Relaxed structures: Au10In3 with Fe on 4 of 20 Au sites and Sb on 2 of 6 In sites

The cell and atoms relaxed within their starting symmetry. The learned potential PET-MAD chose the sites of any additives.

The crystal (Au16Fe4In4Sb2), relaxed in r2SCAN:
{"group": "Pm", "cell": {"a": 10.416, "b": 4.594, "c": 10.869, "beta": 115.84}, "sites": [["Au", "1a", 0.0165, 0, 0.6017], ["Au", "1a", 0.1886, 0, 0.1416], ["Au", "1a", 0.3318, 0, 0.6436], ["Au", "1a", 0.4991, 0, 0.2099], ["Au", "1a", 0.5537, 0, 0.9551], ["Au", "1a", 0.7938, 0, 0.2989], ["Au", "1a", 0.8669, 0, 0.0716], ["Au", "1a", 0.961, 0, 0.848], ["Au", "1b", 0.0493, 0.5, 0.1925], ["Au", "1b", 0.1363, 0.5, 0.9625], ["Au", "1b", 0.2154, 0.5, 0.7139], ["Au", "1b", 0.2977, 0.5, 0.4789], ["Au", "1b", 0.4308, 0.5, 0.0176], ["Au", "1b", 0.5282, 0.5, 0.7779], ["Au", "1b", 0.8351, 0.5, 0.9072], ["Au", "1b", 0.9687, 0.5, 0.4148], ["Fe", "1a", 0.4467, 0, 0.4352], ["Fe", "1a", 0.6966, 0, 0.4855], ["Fe", "1b", 0.5716, 0.5, 0.5316], ["Fe", "1b", 0.6524, 0.5, 0.3536], ["In", "1a", 0.1119, 0, 0.3716], ["In", "1a", 0.2542, 0, 0.8832], ["In", "1b", 0.3586, 0.5, 0.2521], ["In", "1b", 0.7275, 0.5, 0.1181], ["Sb", "1a", 0.6437, 0, 0.7127], ["Sb", "1b", 0.8639, 0.5, 0.6209]]}
